Relaxed crystal structures

Sr2LaTaO6 (P21/c), relaxed in r2SCAN:
{"group": "P2_1/n", "cell": {"a": 5.889, "b": 6.069, "c": 8.428, "beta": 89.67}, "sites": [["Ta", "2a", 0, 0, 0], ["La", "2d", 0, 0, 0.5], ["Sr", "4e", 0.513, 0.9533, 0.2476], ["O", "4e", 0.1002, 0.0415, 0.2249], ["O", "4e", 0.7261, 0.1825, 0.048], ["O", "4e", 0.1771, 0.2715, 0.9399]]}

AlGe2TaO6 (R3), relaxed in r2SCAN:
{"group": "R3", "cell": {"a": 4.961, "c": 20.503}, "sites": [["Ta", "3a", 0, 0, 0], ["Al", "3a", "2/3", "1/3", -0.0007], ["Ge", "3a", "1/3", "2/3", 0.0999], ["Ge", "3a", "1/3", "2/3", 0.8995], ["O", "9b", 0.3451, 0.0137, 0.051], ["O", "9b", 0.3439, 0.3308, 0.9483]]}

Ba2TaO3(BO3) (Cmcm), relaxed in r2SCAN:
{"group": "Cmcm", "cell": {"a": 10.176, "b": 8.113, "c": 7.441}, "sites": [["Ta", "4a", 0, 0, 0], ["Ba", "8g", 0.1964, 0.6828, 0.25], ["B", "4c", 0, 0.3253, 0.25], ["O", "4c", 0, 0.9111, 0.25], ["O", "4c", 0, 0.4895, 0.25], ["O", "8f", 0, 0.2338, 0.0912], ["O", "8e", 0.1918, 0, 0]]}

Ba2TaO3(BO3) (Cmc21), relaxed in r2SCAN:
{"group": "Cmc2_1", "cell": {"a": 3.94, "b": 24.946, "c": 6.117}, "sites": [["Ta", "4a", 0, 0.0573, 0.983], ["Ba", "4a", 0, 0.5671, 0.4787], ["Ba", "4a", 0, 0.7039, 0.7608], ["B", "4a", 0, 0.1721, 0.2398], ["O", "4a", 0, 0.005, 0.2871], ["O", "4a", 0, 0.5496, 0.0181], ["O", "4a", 0, 0.1146, 0.2226], ["O", "4a", 0, 0.1052, 0.7587], ["O", "4a", 0, 0.202, 0.054], ["O", "4a", 0, 0.1943, 0.4425]]}

Ba2TaO3(BO3) (P21), relaxed in r2SCAN:
{"group": "P2_1", "cell": {"a": 3.987, "b": 6.062, "c": 12.35, "beta": 91.31}, "sites": [["Ba", "2a", 0.0227, 0, 0.1415], ["Ba", "2a", 0.22, 0.2295, 0.5895], ["Ta", "2a", 0.4854, 0.995, 0.888], ["B", "2a", 0.3373, 0.2548, 0.3394], ["O", "2a", 0.0059, 0.4641, 0.0996], ["O", "2a", 0.2345, 0.0504, 0.3717], ["O", "2a", 0.2932, 0.4386, 0.4014], ["O", "2a", 0.4684, 0.2299, 0.7947], ["O", "2a", 0.4901, 0.6873, 0.9847], ["O", "2a", 0.4923, 0.2728, 0.2367]]}

Ba2TaO3(BO3) (Cc), relaxed in r2SCAN:
{"group": "Cc", "cell": {"a": 3.986, "b": 24.757, "c": 6.056, "beta": 89.65}, "sites": [["Ta", "4a", 0, 0.0558, 0.495], ["Ba", "4a", 0.5035, 0.0709, 0.0006], ["Ba", "4a", 0.2367, 0.205, 0.7324], ["B", "4a", 0.8077, 0.1695, 0.2562], ["O", "4a", 0.4906, 0.0496, 0.4638], ["O", "4a", 0.7147, 0.1867, 0.0508], ["O", "4a", 0.7505, 0.1997, 0.4414], ["O", "4a", 0.0061, 0.1022, 0.7306], ["O", "4a", 0.9888, 0.0078, 0.1867], ["O", "4a", 0.9693, 0.1182, 0.273]]}

Sr2TaO3(BO3) (P21), relaxed in r2SCAN:
{"group": "P2_1", "cell": {"a": 3.926, "b": 5.78, "c": 11.91, "beta": 94.47}, "sites": [["Sr", "2a", 0.0555, 0, 0.1511], ["Sr", "2a", 0.7592, 0.7366, 0.4111], ["Ta", "2a", 0.535, 0.4849, 0.1124], ["B", "2a", 0.3307, 0.2598, 0.3466], ["O", "2a", 0.0234, 0.4486, 0.1005], ["O", "2a", 0.2184, 0.0446, 0.3759], ["O", "2a", 0.2712, 0.4547, 0.407], ["O", "2a", 0.5751, 0.747, 0.2016], ["O", "2a", 0.5215, 0.1526, 0.0286], ["O", "2a", 0.5156, 0.274, 0.2491]]}

Ba2TaO3(BO3) (P-1), relaxed in r2SCAN:
{"group": "P-1", "cell": {"a": 3.969, "b": 6.206, "c": 12.498, "alpha": 83.92, "beta": 91.19, "gamma": 89.39}, "sites": [["Ta", "2i", 0.017, 0.0798, 0.1197], ["Ba", "2i", 0.5251, 0.6007, 0.1535], ["Ba", "2i", 0.2674, 0.2643, 0.4096], ["B", "2i", 0.8403, 0.8039, 0.345], ["O", "2i", 0.0108, 0.7892, 0.0273], ["O", "2i", 0.5102, 0.0505, 0.1228], ["O", "2i", 1.0103, 0.8357, 0.2459], ["O", "2i", 0.0257, 0.3191, 0.1955], ["O", "2i", 0.7476, 0.5956, 0.3808], ["O", "2i", 0.7743, 0.9761, 0.4009]]}

Ba2TaO3(BO3) (P21/m), relaxed in r2SCAN:
{"group": "P2_1/m", "cell": {"a": 6.323, "b": 7.388, "c": 6.87, "beta": 102.59}, "sites": [["Ba", "2e", 0.1372, 0.25, 0.5026], ["Ba", "2e", 0.5554, 0.25, 0.1655], ["Ta", "2a", 0, 0, 0], ["B", "2e", 0.6614, 0.25, 0.7321], ["O", "2e", 0.1142, 0.25, 0.0499], ["O", "2e", 0.5679, 0.25, 0.5389], ["O", "4f", 0.1099, 0.5146, 0.7562], ["O", "4f", 0.2932, 0.5905, 0.1558]]}

Ca2YTaO6 (P21/c), relaxed in r2SCAN:
{"group": "P2_1/n", "cell": {"a": 5.584, "b": 5.814, "c": 8.051, "beta": 89.92}, "sites": [["Ta", "2a", 0, 0, 0], ["Y", "2d", 0, 0, 0.5], ["Ca", "4e", 0.5149, 0.9462, 0.2465], ["O", "4e", 0.113, 0.0486, 0.2331], ["O", "4e", 0.7107, 0.1835, 0.0545], ["O", "4e", 0.1783, 0.285, 0.934]]}
